Relaxed structures: Si0.375Ge0.625/Si0.71875Ge0.28125 on Si0.75Ge0.25(001)

Each layer is strained to the substrate's lattice, and an alloy is one quasirandom cell.

A superlattice of the two layers (Ge39Si57), relaxed in r2SCAN:
96
Lattice="7.7584 0 0 0 7.7584 0 0 0 33.3015" pbc="T T T"
Si 3.879 3.874 0.64
Si 3.902 0.006 0.67
Si 0.002 3.883 0.654
Si 7.737 7.756 0.674
Si 5.817 0.018 2.043
Ge 1.945 3.905 2.041
Ge 5.815 3.86 2.039
Ge 1.943 7.734 2.054
Si 5.82 1.916 3.426
Ge 1.937 1.947 3.465
Si 1.964 5.812 3.476
Ge 5.794 5.844 3.46
Ge 3.916 1.941 4.852
Ge 7.72 1.942 4.865
Ge 0.026 5.816 4.87
Si 3.856 5.816 4.86
Ge 0.006 0.003 6.311
Ge 3.905 3.902 6.288
Ge 7.731 3.876 6.331
Ge 3.874 7.735 6.268
Ge 1.955 0.028 7.748
Ge 1.953 3.851 7.748
Si 5.804 3.887 7.723
Ge 5.805 7.75 7.722
Ge 5.786 1.966 9.137
Ge 5.789 5.791 9.144
Si 1.971 1.936 9.168
Ge 1.967 5.823 9.175
Ge 0.022 1.939 10.557
Si 3.858 1.941 10.559
Si 3.891 5.817 10.581
Ge 7.743 5.82 10.58
Si 3.906 0.004 11.918
Si 0.003 3.879 11.947
Si 3.876 3.875 11.909
Si 7.731 0.001 11.966
Si 5.806 0.025 13.318
Ge 5.812 3.849 13.315
Ge 1.946 3.913 13.321
Ge 1.951 7.724 13.315
Ge 1.94 1.938 14.723
Si 5.816 1.914 14.711
Ge 5.791 5.843 14.723
Si 1.965 5.819 14.755
Ge 7.73 1.93 16.14
Ge 3.905 1.957 16.128
Ge 0.018 5.826 16.147
Si 3.862 5.801 16.134
Si 3.884 3.9 17.516
Si 7.751 3.875 17.529
Ge 3.874 7.735 17.542
Si 0.003 0.003 17.555
Si 1.916 0.003 18.927
Si 5.841 0.015 18.905
Si 1.94 3.876 18.863
Si 5.817 3.866 18.872
Si 1.94 1.961 20.247
Si 1.932 5.797 20.243
Si 5.818 1.948 20.253
Ge 5.826 5.812 20.27
Si 0.006 1.971 21.602
Si 3.873 1.967 21.602
Si 0.034 5.788 21.632
Si 3.845 5.792 21.614
Ge 0.043 0.006 22.986
Si 3.89 3.881 22.979
Si 7.748 3.874 22.987
Ge 3.837 7.756 22.978
Si 5.819 3.885 24.331
Si 1.945 0 24.433
Ge 1.941 3.879 24.382
Ge 5.815 7.754 24.38
Si 1.962 1.929 25.768
Ge 5.797 1.981 25.767
Si 1.937 5.829 25.791
Ge 5.823 5.777 25.79
Si 3.849 1.971 27.149
Ge 0.033 1.947 27.171
Si 0.027 5.811 27.176
Si 3.854 5.788 27.155
Ge 3.873 0.004 28.517
Si 3.858 3.876 28.532
Si 0.007 7.737 28.538
Si 0.021 3.901 28.553
Si 5.841 0.023 29.882
Si 1.942 3.885 29.92
Si 5.816 3.857 29.86
Si 1.919 7.753 29.913
Si 5.826 1.944 31.245
Ge 5.818 5.816 31.241
Si 1.933 1.934 31.258
Si 1.941 5.825 31.274
Si 0 1.939 32.617
Si 3.881 1.933 32.598
Si 0.012 5.821 32.627
Si 3.868 5.827 32.629
